Relaxed structures from a DFT study of an O vacancy near the interface of amorphous ZrO2 on amorphous SiO2

They can include metastable forms and reference structures, such as a clean host or a free molecule. Learned potentials proposed many of the starting structures, and made any amorphous part.

A periodic cell (O149Si35Zr40, charge +1, net moment 1 μB), relaxed in r2SCAN:
224
Lattice="11 0 0 0 11 0 0 0 24.5741" pbc="T T T"
Zr 8.029 7.439 0.015
O 7.223 3.802 0.14
Si 8.157 2.455 0.226
Zr 3.331 10.775 0.267
O 1.414 3.103 0.452
O 0.952 8.698 0.532
O 7.177 1.324 0.935
Zr 4.374 7.595 0.929
O 9.475 2.868 1.125
O 6.263 8.097 1.197
O 9.173 8.842 1.16
Zr 10.835 10.314 1.21
O 1.598 0.396 1.293
Zr 0.038 4.479 1.305
Zr 7.388 10.156 1.431
O 8.533 6.281 1.755
O 4 0.909 1.935
O 9.203 0.251 2.012
O 3.416 9.282 2.012
Zr 2.268 2.183 2.217
O 0.278 6.283 2.372
O 3.4 6.718 2.495
O 4.184 3.341 2.57
Zr 5.726 1.939 2.741
O 1.599 4.113 2.806
O 0.163 9.122 2.944
O 5.963 10.74 2.909
O 7.436 3.022 3.026
Zr 9.473 7.828 2.991
O 0.338 1.844 3.205
Zr 9.282 1.946 3.192
Zr 7.817 5.038 3.248
O 7.83 9.031 3.165
O 9.807 4.2 3.261
Zr 1.703 7.789 3.266
Zr 3.82 10.521 3.609
Zr 3.861 5.06 3.661
O 5.887 5.47 3.704
O 2.582 1.108 4.081
O 8.155 0.59 4.375
Zr 0.279 5.149 4.389
O 8.387 6.614 4.435
O 5.27 1.678 4.633
O 2.138 6.068 4.645
O 10.903 7.263 4.583
O 2.754 8.885 4.604
Zr 6.918 9.846 4.748
Zr 1.038 1.842 5.231
O 4.89 10.117 5.241
O 9.908 2.245 5.352
O 3.865 3.901 5.391
O 7.555 4.343 5.534
O 1.266 3.83 5.614
O 6.183 8.047 5.556
O 8.891 9.165 5.614
O 4.381 6.311 5.668
O 0.241 0.029 5.843
Zr 6.427 6.09 5.857
Zr 9.141 0.278 6.145
O 10.098 5.257 6.124
Zr 9.674 7.382 6.241
Zr 4.14 8.405 6.212
Zr 4.435 2.19 6.406
Zr 2.722 5.192 6.639
Zr 8.985 3.581 6.697
O 2.439 1.629 6.792
O 8.092 1.69 7.184
O 7.978 6.679 7.17
O 0.351 8.028 7.256
O 2.745 9.766 7.432
Zr 0.757 10.026 7.493
O 5.013 0.528 7.575
O 3.144 7.035 7.585
O 5.804 2.978 7.751
O 3.337 3.75 8.044
O 5.076 8.794 8.003
O 9.68 10.443 7.968
O 0.001 3.031 8.059
O 1.196 5.494 8.075
O 5.748 5.789 8.19
Zr 6.65 1.202 8.58
Zr 1.813 2.259 8.699
O 8.723 4.179 8.658
O 0.892 0.46 8.935
Zr 1.628 7.366 8.91
Zr 3.979 10.357 9.044
Zr 7.762 6.075 9.099
Zr 10.791 4.623 9.338
Zr 4.995 4.088 9.391
O 9.762 6.492 9.392
Zr 4.852 7.394 9.445
O 3.439 1.339 9.605
O 0.389 8.937 9.685
O 8.426 1.303 9.843
O 3.143 8.535 9.763
O 6.046 10.517 9.785
O 6.905 7.679 9.892
Zr 9.999 10.89 9.946
O 3.714 5.822 10.068
O 5.961 2.31 10.232
O 1.333 3.519 10.422
O 6.777 4.747 10.377
O 1.029 6.241 10.611
Zr 7.958 3.091 10.809
O 9.026 9.294 10.831
O 9.832 3.822 11.088
Zr 10.388 7.68 11.055
O 3.931 3.669 11.201
Zr 7 9.381 11.195
O 10.806 0.93 11.374
O 5.065 8.321 11.435
O 3.817 10.586 11.43
Zr 4.145 1.671 11.596
Zr 2.548 5.098 11.669
O 8.923 6.644 12.048
Zr 0.198 2.656 12.135
O 7.402 10.956 12.302
Si 4.143 9.305 12.36
O 2.325 1.901 12.534
O 7.87 2.509 12.664
O 0.385 7.8 12.737
O 5.453 1.581 13.044
Si 7.028 1.226 13.22
O 1.036 4.374 13.2
O 3.473 5.933 13.208
O 7.251 8.214 13.164
O 2.923 8.693 13.215
Si 8.383 7.055 13.495
O 5.236 9.755 13.517
Si 1.835 1.437 14.046
O 0.303 1.915 14.005
O 1.995 10.868 14.192
Si 0.071 7.6 14.305
Si 6.152 8.688 14.322
O 7.711 5.868 14.352
O 9.466 7.802 14.448
O 9.661 4.187 14.457
Si 4.321 6.058 14.579
O 5.343 7.336 14.595
Si 2.314 9.359 14.579
O 7.431 0.928 14.748
Si 0.254 4.586 14.66
O 5.074 4.631 14.788
O 0.446 6.163 14.906
O 2.802 2.178 15.082
O 0.957 8.678 15.103
Si 8.41 4.776 15.341
O 7.029 9.404 15.472
O 3.405 9.298 15.769
O 7.233 3.809 15.923
Si 7.655 10.868 15.927
O 0.703 3.862 16.025
O 3.486 6.302 15.962
Si 5.616 3.916 16.15
O 4.959 2.459 16.443
O 9.202 10.917 16.423
Si 3.413 2.002 16.571
O 9.131 5.467 16.61
O 3.129 0.51 17.088
O 0.321 1.397 17.071
O 6.812 0.304 17.222
Si 0.906 2.919 17.321
Si 3.382 9.938 17.259
O 5.094 4.822 17.408
Si 4.242 6.215 17.406
O 2.51 2.913 17.563
O 5.377 7.35 17.626
Si 10.015 0.606 17.657
O 4.784 9.832 17.978
Si 8.955 5.68 18.198
O 2.382 9.085 18.197
Si 6.201 10.395 18.39
O 9.184 1.741 18.494
O 7.676 6.562 18.467
O 3.15 6.501 18.565
O 0.171 3.456 18.663
O 7.075 9.065 18.707
O 10.245 6.437 18.786
Si 6.493 7.552 18.784
O 10.33 10.453 18.756
O 8.699 4.271 18.939
Si 9.713 3.071 19.272
Si 2.62 7.881 19.271
O 6.054 0.303 19.692
O 1.237 7.578 19.978
Si 10.716 7.138 20.154
O 5.941 7.183 20.264
Si 9.904 10.105 20.288
O 3.644 8.367 20.444
O 9.875 8.497 20.478
O 8.455 10.702 20.691
Si 7.079 0.519 20.901
O 9.758 2.891 20.894
O 7.315 2.097 21.031
Si 4.764 7.568 21.304
O 10.993 10.818 21.263
O 10.603 6.062 21.377
Si 8.454 2.877 21.858
O 4.06 6.25 21.93
O 6.318 0.035 22.231
O 7.881 4.344 22.217
O 5.431 8.537 22.446
Si 0.513 0.269 22.714
O 1.102 1.793 22.681
O 1.182 7.412 22.843
O 2.709 4.049 22.923
Si 10.834 6.457 22.939
O 5.288 4.166 22.954
Si 3.963 5.104 23.09
O 1.786 10.212 23.09
Si 6.118 9.794 23.203
O 8.669 2.113 23.289
Si 6.773 4.633 23.369
O 9.56 7.304 23.401
Si 2.142 2.672 23.587
O 6.773 6.189 23.714
Si 1.714 8.638 23.707
O 7.531 9.401 23.913
O 10.49 10.988 23.91
O 3.296 1.628 24.039
O 0.004 5.28 24.057
O 3.299 8.626 24.066
O 3.958 5.888 24.508
O 5.31 10.321 24.525

A periodic cell (O149Si35Zr40, charge +2), relaxed in HSE06:
224
Lattice="11 0 0 0 11 0 0 0 24.5741" pbc="T T T"
Si 8.154 2.434 0.232
O 7.206 3.765 0.156
Zr 3.316 10.773 0.291
O 1.37 3.082 0.463
O 0.896 8.729 0.514
O 7.188 1.293 0.936
Zr 4.352 7.597 0.933
O 9.152 8.838 1.147
O 9.455 2.841 1.163
O 6.234 8.101 1.179
Zr 10.824 10.317 1.225
O 1.59 0.384 1.332
Zr 0.002 4.446 1.295
Zr 7.374 10.14 1.401
O 8.515 6.236 1.738
O 3.995 0.913 1.96
O 3.425 9.297 2.046
O 9.174 0.216 2.093
Zr 2.239 2.173 2.218
O 0.217 6.265 2.398
O 3.404 6.722 2.52
O 4.165 3.356 2.595
Zr 5.698 1.943 2.744
O 1.52 4.086 2.787
Zr 9.54 7.728 2.888
O 0.175 9.072 2.92
O 6 10.734 2.892
O 7.425 2.986 3.074
O 7.818 8.932 3.128
O 0.303 1.814 3.23
Zr 9.264 1.917 3.219
O 9.784 4.165 3.296
Zr 7.832 5.019 3.281
Zr 1.731 7.796 3.329
Zr 3.837 10.54 3.621
Zr 3.898 5.072 3.685
O 5.909 5.449 3.758
O 2.549 1.094 4.074
Zr 0.275 5.146 4.37
O 8.467 6.618 4.395
O 8.113 0.501 4.521
O 5.191 1.64 4.607
O 2.136 6.052 4.636
O 10.918 7.289 4.593
O 2.764 8.9 4.629
Zr 6.968 9.734 4.65
Zr 1.049 1.843 5.234
O 4.96 10.046 5.183
O 9.908 2.212 5.371
O 3.874 3.908 5.407
O 6.2 7.986 5.544
O 1.259 3.823 5.585
O 7.59 4.358 5.554
O 4.372 6.306 5.673
O 8.723 9.254 5.796
O 0.263 0.053 5.937
Zr 6.41 6.057 5.915
O 10.108 5.269 6.122
Zr 9.234 0.283 6.197
Zr 9.675 7.367 6.216
Zr 4.163 8.396 6.21
Zr 4.437 2.197 6.412
Zr 2.714 5.189 6.636
Zr 9.012 3.583 6.707
O 2.46 1.659 6.791
O 8.09 1.642 7.183
O 8.003 6.665 7.16
O 0.317 8.033 7.248
O 2.751 9.79 7.446
O 5.073 0.53 7.544
O 3.13 7.038 7.554
Zr 0.77 10.005 7.597
O 5.797 2.992 7.754
O 3.345 3.769 8.047
O 5.085 8.789 7.983
O 9.693 10.461 8.002
O 0.019 3.047 8.053
O 1.204 5.497 8.071
O 5.768 5.804 8.17
Zr 6.639 1.254 8.617
O 8.744 4.196 8.634
Zr 1.827 2.267 8.701
Zr 1.654 7.348 8.905
O 0.87 0.5 8.971
Zr 4.021 10.355 9.028
Zr 7.787 6.09 9.093
Zr 10.805 4.624 9.342
Zr 4.999 4.112 9.39
O 9.775 6.481 9.408
Zr 4.875 7.404 9.448
O 3.459 1.33 9.575
O 0.439 8.922 9.648
O 3.179 8.534 9.733
O 8.427 1.362 9.845
O 6.084 10.536 9.752
O 6.921 7.692 9.865
Zr 9.968 10.966 9.976
O 3.75 5.835 10.064
O 5.966 2.352 10.235
O 1.335 3.518 10.408
O 6.794 4.77 10.35
O 1.056 6.244 10.597
Zr 7.959 3.129 10.839
O 9.054 9.319 10.802
Zr 10.409 7.701 11.038
O 9.843 3.813 11.075
O 3.921 3.673 11.168
Zr 7.027 9.383 11.18
O 10.79 0.941 11.409
O 5.093 8.352 11.405
O 3.848 10.598 11.398
Zr 4.137 1.678 11.583
Zr 2.564 5.108 11.67
O 8.942 6.678 12.015
Zr 0.224 2.671 12.136
Si 4.169 9.326 12.343
O 7.412 10.969 12.253
O 2.335 1.912 12.527
O 7.846 2.518 12.66
O 0.395 7.802 12.708
O 5.45 1.565 13.005
O 7.269 8.225 13.13
Si 7.024 1.217 13.199
O 1.043 4.384 13.184
O 3.489 5.931 13.189
O 2.948 8.721 13.197
Si 8.403 7.068 13.468
O 5.265 9.762 13.495
Si 1.843 1.446 14.044
O 0.32 1.943 13.992
O 1.986 10.877 14.159
O 7.734 5.877 14.314
Si 0.087 7.606 14.28
Si 6.173 8.688 14.299
O 9.484 7.813 14.415
O 9.668 4.203 14.461
Si 4.337 6.065 14.564
O 5.359 7.34 14.555
Si 2.325 9.378 14.562
O 7.439 0.901 14.715
Si 0.261 4.593 14.657
O 5.078 4.637 14.774
O 0.457 6.171 14.88
O 2.81 2.17 15.083
O 0.971 8.684 15.068
Si 8.413 4.8 15.333
O 7.056 9.39 15.444
O 3.396 9.33 15.763
O 7.232 3.834 15.903
O 3.508 6.324 15.941
Si 7.661 10.858 15.91
O 0.708 3.872 16.02
Si 5.617 3.927 16.14
O 4.955 2.475 16.436
O 9.196 10.924 16.43
Si 3.414 2.01 16.578
O 9.108 5.507 16.603
O 3.132 0.523 17.102
O 0.309 1.41 17.067
O 6.785 0.285 17.18
Si 0.9 2.927 17.32
Si 3.372 9.95 17.263
O 5.092 4.832 17.391
Si 4.247 6.225 17.393
O 2.503 2.919 17.559
O 5.386 7.348 17.63
Si 10.012 0.617 17.661
O 4.77 9.828 17.985
Si 8.946 5.692 18.197
O 2.375 9.088 18.195
Si 6.191 10.397 18.37
O 9.177 1.748 18.492
O 3.147 6.509 18.54
O 7.677 6.573 18.498
O 0.164 3.458 18.659
O 7.063 9.074 18.704
O 10.238 6.432 18.796
Si 6.49 7.561 18.793
O 10.334 10.474 18.768
O 8.693 4.273 18.912
Si 9.703 3.079 19.262
Si 2.612 7.877 19.259
O 6.069 0.332 19.654
O 1.236 7.561 19.969
Si 10.716 7.138 20.156
O 5.936 7.201 20.273
Si 9.9 10.109 20.291
O 3.628 8.347 20.446
O 9.889 8.503 20.477
O 8.446 10.691 20.689
Si 7.068 0.501 20.886
O 9.732 2.903 20.885
O 7.301 2.071 21.073
Si 4.746 7.549 21.302
O 10.966 10.819 21.294
O 10.599 6.073 21.39
Si 8.445 2.867 21.865
O 4.057 6.222 21.925
O 7.856 4.323 22.235
O 6.279 10.979 22.185
O 5.386 8.498 22.48
Si 0.507 0.279 22.727
O 1.106 1.796 22.681
O 1.164 7.42 22.862
O 2.697 4.048 22.963
O 5.267 4.149 22.992
Si 10.825 6.456 22.951
Si 3.954 5.102 23.102
O 1.78 10.226 23.101
Si 6.079 9.774 23.191
O 8.69 2.121 23.303
Si 6.756 4.601 23.389
O 9.537 7.276 23.423
Si 2.126 2.67 23.605
O 6.768 6.152 23.746
Si 1.685 8.656 23.71
O 7.495 9.389 23.91
O 10.506 0.022 23.951
O 3.263 1.631 24.102
O 0 5.285 24.08
O 3.258 8.642 24.117
O 3.951 5.912 24.508
O 5.282 10.33 24.508
Zr 7.995 7.429 24.569

A periodic cell (O149Si35Zr40, charge +1, net moment 1 μB), relaxed in HSE06:
224
Lattice="11 0 0 0 11 0 0 0 24.5741" pbc="T T T"
Zr 8.015 7.444 0.037
O 7.225 3.786 0.147
Si 8.163 2.449 0.238
Zr 3.336 10.777 0.295
O 1.409 3.094 0.469
O 0.942 8.719 0.529
O 7.193 1.317 0.954
Zr 4.362 7.602 0.954
O 9.473 2.868 1.143
O 6.243 8.102 1.198
O 9.163 8.847 1.174
Zr 10.843 10.309 1.22
O 1.601 0.39 1.325
Zr 0.04 4.47 1.311
Zr 7.4 10.164 1.45
O 8.512 6.293 1.787
O 9.213 0.246 2.026
O 4 0.921 1.962
O 3.451 9.304 2.021
Zr 2.256 2.175 2.237
O 0.274 6.261 2.389
O 3.393 6.723 2.521
O 4.177 3.352 2.609
Zr 5.714 1.944 2.773
O 1.564 4.092 2.804
O 0.166 9.089 2.937
O 5.976 10.755 2.921
O 7.428 3.02 3.048
Zr 9.469 7.822 2.987
O 0.324 1.836 3.224
Zr 9.275 1.939 3.197
O 7.834 9.033 3.171
O 9.796 4.194 3.272
Zr 7.827 5.034 3.28
Zr 1.689 7.766 3.312
Zr 3.825 10.527 3.617
Zr 3.886 5.072 3.689
O 5.898 5.47 3.735
O 2.562 1.095 4.084
O 8.162 0.581 4.387
Zr 0.282 5.131 4.382
O 8.394 6.624 4.44
O 5.233 1.67 4.644
O 10.907 7.249 4.58
O 2.762 8.879 4.603
O 2.138 6.051 4.657
Zr 6.928 9.836 4.752
Zr 1.027 1.833 5.232
O 4.9 10.09 5.226
O 9.903 2.239 5.359
O 3.863 3.91 5.408
O 7.567 4.363 5.542
O 1.264 3.817 5.602
O 6.185 8.043 5.572
O 8.891 9.165 5.624
O 4.387 6.311 5.673
O 0.229 0.041 5.867
Zr 6.432 6.101 5.87
O 10.101 5.253 6.104
Zr 9.134 0.283 6.153
Zr 9.67 7.379 6.222
Zr 4.143 8.4 6.211
Zr 4.416 2.2 6.418
Zr 2.715 5.188 6.642
Zr 8.995 3.589 6.689
O 2.431 1.639 6.794
O 8.092 1.7 7.182
O 7.995 6.674 7.172
O 0.331 8.034 7.248
O 2.722 9.752 7.452
Zr 0.737 10.026 7.506
O 4.997 0.535 7.575
O 3.139 7.027 7.571
O 5.791 2.971 7.744
O 3.338 3.748 8.045
O 5.061 8.786 7.996
O 9.672 10.447 7.968
O 0.021 3.05 8.068
O 1.197 5.508 8.07
O 5.761 5.789 8.188
Zr 6.64 1.201 8.563
O 8.746 4.193 8.634
Zr 1.812 2.254 8.694
O 0.861 0.476 8.923
Zr 1.631 7.379 8.885
Zr 3.984 10.343 9.035
Zr 7.77 6.065 9.091
Zr 10.802 4.629 9.338
Zr 5.008 4.085 9.383
O 9.759 6.477 9.417
Zr 4.86 7.39 9.441
O 3.416 1.312 9.602
O 0.396 8.936 9.664
O 8.413 1.299 9.824
O 3.156 8.517 9.752
O 6.057 10.507 9.752
O 6.902 7.66 9.883
Zr 9.988 10.903 9.935
O 3.756 5.811 10.074
O 5.957 2.305 10.208
O 6.798 4.721 10.347
O 1.339 3.53 10.415
O 1.053 6.256 10.59
Zr 7.966 3.071 10.796
O 9.034 9.295 10.804
Zr 10.398 7.688 11.04
O 9.837 3.793 11.064
O 3.926 3.655 11.171
Zr 7.01 9.373 11.16
O 10.787 0.944 11.355
O 5.079 8.338 11.419
O 3.833 10.586 11.415
Zr 4.142 1.666 11.575
Zr 2.564 5.098 11.644
O 8.945 6.662 12.043
Zr 0.22 2.655 12.111
O 7.386 10.936 12.272
Si 4.157 9.312 12.352
O 2.333 1.895 12.525
O 7.856 2.486 12.633
O 0.383 7.816 12.717
O 5.45 1.565 13.011
O 7.257 8.215 13.138
Si 7.02 1.205 13.193
O 1.025 4.374 13.176
O 3.476 5.917 13.189
O 2.937 8.707 13.211
Si 8.396 7.069 13.484
O 5.239 9.753 13.516
Si 1.83 1.434 14.034
O 0.307 1.928 13.976
O 1.964 10.864 14.171
O 7.728 5.886 14.346
Si 0.075 7.606 14.283
Si 6.162 8.682 14.3
O 9.474 7.822 14.432
O 9.652 4.192 14.466
Si 0.246 4.585 14.639
Si 4.324 6.058 14.558
O 5.349 7.332 14.564
Si 2.314 9.368 14.57
O 7.437 0.904 14.717
O 5.072 4.633 14.777
O 0.435 6.162 14.872
O 2.796 2.152 15.082
O 0.968 8.666 15.088
Si 8.409 4.795 15.345
O 7.044 9.389 15.448
O 3.387 9.331 15.774
O 7.225 3.831 15.916
O 3.499 6.316 15.942
Si 7.654 10.857 15.906
O 0.703 3.869 16.006
Si 5.609 3.925 16.142
O 4.944 2.473 16.437
O 9.19 10.919 16.43
Si 3.403 2.006 16.573
O 9.118 5.483 16.619
O 3.128 0.524 17.118
O 0.303 1.412 17.057
O 6.787 0.286 17.185
Si 0.892 2.93 17.306
Si 3.371 9.951 17.271
O 5.086 4.83 17.394
Si 4.243 6.223 17.39
O 2.494 2.922 17.552
O 5.381 7.348 17.627
Si 10.009 0.617 17.655
O 4.772 9.832 17.988
Si 8.947 5.686 18.208
O 2.378 9.089 18.208
Si 6.195 10.396 18.374
O 9.176 1.748 18.488
O 3.149 6.509 18.543
O 7.672 6.568 18.484
O 0.157 3.461 18.648
O 7.065 9.069 18.7
O 10.231 6.434 18.811
Si 6.488 7.557 18.789
O 10.347 10.479 18.762
O 8.69 4.273 18.934
Si 9.703 3.075 19.266
Si 2.62 7.875 19.268
O 6.08 0.321 19.665
O 1.244 7.552 19.973
Si 10.72 7.14 20.169
O 5.939 7.196 20.268
Si 9.924 10.12 20.29
O 3.639 8.349 20.449
O 9.904 8.514 20.477
O 8.469 10.703 20.682
Si 7.088 0.505 20.89
O 9.746 2.893 20.887
O 7.315 2.078 21.058
Si 4.762 7.561 21.311
O -0.001 10.829 21.281
O 10.598 6.084 21.405
Si 8.455 2.867 21.868
O 4.067 6.239 21.936
O 7.877 4.33 22.225
O 6.32 10.988 22.199
O 5.42 8.518 22.465
Si 0.532 0.275 22.727
O 1.123 1.797 22.691
O 1.173 7.43 22.861
O 2.724 4.049 22.96
O 5.294 4.171 22.976
Si 10.831 6.47 22.968
Si 3.973 5.109 23.11
O 1.804 10.22 23.098
Si 6.108 9.784 23.208
O 8.682 2.116 23.302
Si 6.781 4.624 23.383
O 9.551 7.295 23.444
Si 2.151 2.671 23.611
O 6.802 6.174 23.736
Si 1.715 8.653 23.716
O 7.512 9.398 23.94
O 10.521 10.997 23.931
O 3.291 1.627 24.079
O 0.017 5.293 24.082
O 3.291 8.634 24.102
O 3.974 5.909 24.517
O 5.294 10.344 24.505

A periodic cell (O149Si35Zr40, charge +1, net moment 1 μB), relaxed in HSE06:
224
Lattice="11 0 0 0 11 0 0 0 24.5741" pbc="T T T"
O 7.064 3.697 0.097
Zr 8.05 7.366 0.122
Si 8.027 2.386 0.201
Zr 3.314 10.757 0.278
O 0.783 8.714 0.532
O 1.214 3.278 0.6
O 7.073 1.263 0.937
Zr 4.337 7.581 0.931
O 9.322 2.815 1.118
Zr 10.635 4.645 1.183
O 6.24 8.014 1.204
O 1.62 0.26 1.334
Zr 10.807 10.338 1.341
O 9.055 8.736 1.392
Zr 7.275 10.103 1.454
O 8.734 5.906 1.581
O 3.991 0.88 1.938
O 3.453 9.275 1.942
O 9.045 0.129 2.033
Zr 2.236 2.101 2.131
O 0.66 5.858 2.357
O 3.452 6.687 2.536
O 4.177 3.374 2.569
Zr 5.673 1.959 2.756
O 0.188 1.479 3.036
O 7.39 3.019 3.033
O 0.199 9.067 3.013
O 5.894 10.8 2.953
Zr 9.265 1.887 3.144
Zr 7.9 4.979 3.228
O 9.821 4.12 3.284
Zr 1.679 7.626 3.324
O 7.523 9.033 3.253
Zr 9.349 8.214 3.399
O 1.594 3.483 3.498
Zr 3.762 10.458 3.565
Zr 3.986 5.052 3.735
O 5.976 5.476 3.714
O 2.556 0.994 3.998
O 8.168 0.576 4.405
Zr 0.378 4.965 4.417
O 8.343 6.617 4.422
O 10.913 7.078 4.487
O 2.781 8.763 4.557
O 5.315 1.713 4.676
O 2.197 5.974 4.678
Zr 6.787 10 4.803
Zr 1.147 1.966 5.081
O 4.795 10.134 5.241
O 9.987 2.281 5.301
O 9.189 9.075 5.321
O 3.916 3.906 5.436
O 7.603 4.364 5.572
O 6.239 8.163 5.63
O 4.496 6.324 5.662
O 0.333 0.111 5.777
Zr 6.547 6.185 5.768
O 1.28 3.864 5.912
Zr 9.26 0.288 6.081
O 10.131 5.233 6.118
Zr 4.178 8.387 6.231
Zr 9.811 7.251 6.282
Zr 4.491 2.2 6.434
O 2.486 1.644 6.721
Zr 9 3.544 6.694
Zr 2.77 5.171 6.684
O 8.182 1.653 7.148
O 8.058 6.734 7.165
O 0.443 8.018 7.203
O 2.815 9.749 7.41
Zr 0.846 10.045 7.359
O 5.077 0.52 7.57
O 3.174 7.032 7.567
O 5.881 2.958 7.766
O 9.757 10.362 7.846
O 5.11 8.772 8.018
O 0.014 3.007 8.149
O 3.413 3.72 8.062
O 1.251 5.503 8.123
O 5.808 5.789 8.248
Zr 6.713 1.184 8.563
Zr 1.853 2.257 8.622
O 8.769 4.193 8.62
O 0.935 0.438 8.81
Zr 1.68 7.386 8.913
Zr 4.035 10.344 9.035
Zr 7.798 6.054 9.088
Zr 5.074 4.082 9.399
Zr 10.837 4.617 9.35
O 9.799 6.478 9.382
Zr 4.907 7.387 9.462
O 3.438 1.305 9.582
O 3.192 8.531 9.75
O 0.423 8.926 9.652
O 8.475 1.26 9.796
O 6.101 10.506 9.754
Zr 10.087 10.859 9.839
O 6.949 7.647 9.907
O 3.775 5.817 10.074
O 6.01 2.278 10.213
O 1.397 3.532 10.41
O 6.866 4.697 10.372
O 1.079 6.27 10.618
Zr 8.011 3.032 10.802
O 9.075 9.315 10.766
Zr 10.416 7.689 11.026
O 9.874 3.772 11.066
O 10.869 0.927 11.245
O 3.984 3.656 11.171
Zr 7.064 9.378 11.156
O 5.118 8.347 11.423
O 3.872 10.588 11.407
Zr 4.179 1.666 11.561
Zr 2.589 5.086 11.632
O 8.953 6.678 12.026
Zr 0.274 2.624 12.07
O 7.399 10.919 12.303
Si 4.184 9.315 12.35
O 2.374 1.896 12.517
O 7.891 2.459 12.64
O 0.371 7.863 12.709
O 5.471 1.567 13.015
O 7.266 8.222 13.143
Si 7.036 1.196 13.212
O 1.033 4.352 13.163
O 3.489 5.918 13.179
O 2.948 8.703 13.185
Si 8.4 7.067 13.471
O 5.239 9.754 13.538
O 0.322 1.894 13.933
Si 1.854 1.432 14.019
O 2.004 10.865 14.157
O 7.726 5.869 14.307
Si 0.073 7.617 14.271
Si 6.171 8.683 14.309
O 9.472 7.809 14.435
O 9.655 4.184 14.461
Si 2.325 9.36 14.546
Si 0.249 4.585 14.617
Si 4.33 6.059 14.551
O 5.363 7.328 14.571
O 7.436 0.905 14.744
O 5.07 4.631 14.773
O 0.444 6.165 14.831
O 2.789 2.176 15.076
O 0.974 8.674 15.074
Si 8.403 4.79 15.322
O 7.048 9.388 15.464
O 3.393 9.319 15.753
O 7.221 3.833 15.911
O 3.489 6.315 15.926
Si 7.656 10.854 15.931
O 0.705 3.893 15.999
Si 5.604 3.927 16.139
O 4.939 2.476 16.44
O 9.194 10.916 16.455
Si 3.393 2.017 16.566
O 9.1 5.506 16.587
O 0.291 1.452 17.036
O 3.102 0.528 17.087
O 6.801 0.279 17.221
Si 3.355 9.956 17.239
Si 0.889 2.96 17.303
O 5.075 4.838 17.387
Si 4.216 6.223 17.38
O 2.491 2.934 17.551
O 5.336 7.361 17.638
Si 10.002 0.67 17.653
O 4.754 9.846 17.955
Si 8.931 5.74 18.169
O 2.358 9.097 18.173
O 9.145 1.818 18.44
Si 6.165 10.395 18.39
O 3.108 6.506 18.522
O 7.63 6.581 18.451
O 0.157 3.481 18.655
O 10.202 6.551 18.72
Si 6.444 7.55 18.799
O 7.015 9.065 18.75
O 10.382 10.6 18.811
O 8.711 4.345 18.937
Si 2.599 7.888 19.236
Si 9.686 3.117 19.253
O 6.001 0.31 19.686
O 1.223 7.585 19.951
Si 10.681 7.231 20.093
O 5.898 7.151 20.273
Si 9.905 10.214 20.314
O 3.63 8.369 20.406
O 9.895 8.608 20.438
O 8.429 10.769 20.647
Si 7.026 0.515 20.894
O 9.671 2.892 20.872
O 7.213 2.095 21.053
O 10.483 6.175 21.316
Si 4.712 7.553 21.295
O 10.914 10.908 21.384
Si 8.376 2.867 21.849
O 3.954 6.263 21.912
O 7.815 4.33 22.224
O 6.315 10.946 22.217
O 5.381 8.483 22.468
Si 0.441 0.338 22.838
O 1.018 1.869 22.832
O 1.055 7.511 22.819
O 5.209 4.213 22.904
Si 10.68 6.598 22.866
O 2.607 4.101 23.012
Si 3.885 5.135 23.087
Si 6.114 9.723 23.211
O 1.732 10.285 23.165
O 8.591 2.083 23.271
O 9.438 7.476 23.344
Si 6.697 4.616 23.368
Si 1.601 8.687 23.743
Si 1.983 2.802 23.758
O 6.788 6.145 23.793
O 10.777 5.38 23.946
O 7.496 9.346 23.981
O 10.456 0.044 24.058
O 3.183 8.629 24.101
O 3.096 1.8 24.386
O 3.925 5.919 24.495
O 5.27 10.274 24.503
